Relaxed structures from a DFT study of the aqueous oxidation of the Si-As bond of SiH2(OH)-AsH2 (a cluster model of arsenic-doped silicon) by H2O2; 3 further explicit waters, multistep oxidation

They can include metastable forms and fragments. Learned potentials proposed many of the starting structures.

The reactants' complex (1 As, 13 H, 6 O and 1 Si atoms, singlet), relaxed in B3LYP-D4 in a continuum of water:
21
pbc="F F F"
O 1.786 -0.34 0.487
Si 1.384 -1.774 -0.245
As -0.83 -1.661 -1.108
O -2.688 -0.078 1.297
O -1.951 1.157 1.322
O 0.28 0.541 2.612
O 1.552 1.863 -0.952
O -1.159 1.929 -1.227
H 1.75 0.492 -0.075
H 1.421 -2.805 0.819
H 2.378 -2.113 -1.297
H -0.414 -1.03 -2.43
H -0.798 -3.087 -1.643
H -2.283 -0.566 0.542
H -1.126 0.924 1.849
H 0.866 0.181 1.902
H 0.172 -0.185 3.245
H 1.953 1.799 -1.832
H 0.573 1.916 -1.111
H -1.396 1.195 -1.816
H -1.471 1.64 -0.337

The products' complex (1 As, 13 H, 6 O and 1 Si atoms, singlet), relaxed in B3LYP-D4 in a continuum of water:
21
pbc="F F F"
O -2.385 0.138 -0.768
Si -1.507 0.422 -2.124
As 0.872 -1.606 -1.624
O 0.093 0.064 -1.914
O 1.183 1.627 0.079
O -1.228 1.091 1.46
O -0.128 -1.181 2.593
O 2.292 -0.472 1.494
H -2.021 0.504 0.089
H -1.527 1.858 -2.49
H -2.098 -0.424 -3.184
H 0.09 -2.323 -2.728
H -0.117 -2.063 -0.55
H -0.913 0.284 1.935
H 0.888 1.166 -0.742
H 0.782 -0.994 2.252
H -0.407 1.464 1.075
H -0.043 -1.17 3.559
H 1.658 2.421 -0.21
H 2.53 -1.121 0.813
H 1.987 0.316 0.983

An intermediate (1 As, 13 H, 6 O and 1 Si atoms, singlet), relaxed in B3LYP-D4 in a continuum of water:
21
pbc="F F F"
O 0.21 1.151 -1.548
Si 0.366 2.293 -0.469
As 0.579 1.277 1.762
O -0.944 0.589 2.35
O 0.734 -2.588 0.475
O 1.754 -1.008 -1.483
O -1.703 -1.363 0.775
O -2.025 -0.258 -1.72
H 1.144 -2.039 -0.244
H 1.619 3.091 -0.492
H -0.808 3.169 -0.232
H 0.912 2.211 2.885
H 1.589 0.168 1.87
H -1.253 -0.152 1.731
H 0.694 -3.487 0.114
H 1.203 -0.171 -1.518
H 2.657 -0.709 -1.301
H -1.89 -0.981 -0.119
H -0.862 -1.869 0.658
H -1.207 0.321 -1.691
H -2.77 0.356 -1.804

An intermediate (1 As, 13 H, 6 O and 1 Si atoms, singlet), relaxed in B3LYP-D4 in a continuum of water:
21
pbc="F F F"
O -1.115 -1.153 0.103
Si -1.212 -0.297 1.58
As -3.684 -0.531 1.879
O 1.436 -1.112 1.1
O 0.63 0.074 1.337
O -0.304 0.198 -2.151
O 1.268 1.511 -0.58
O 3.787 1.067 -1.097
H -1.918 -1.656 -0.102
H -0.899 -1.053 2.822
H -1.292 1.193 1.624
H -4.098 -0.038 0.491
H -3.805 -2.004 1.483
H 0.928 -1.563 0.396
H 1.014 0.937 0.289
H -1.05 0.705 -2.507
H -0.678 -0.329 -1.4
H 0.693 1.089 -1.309
H 2.239 1.333 -0.807
H 4.096 1.504 -1.908
H 3.964 0.123 -1.241
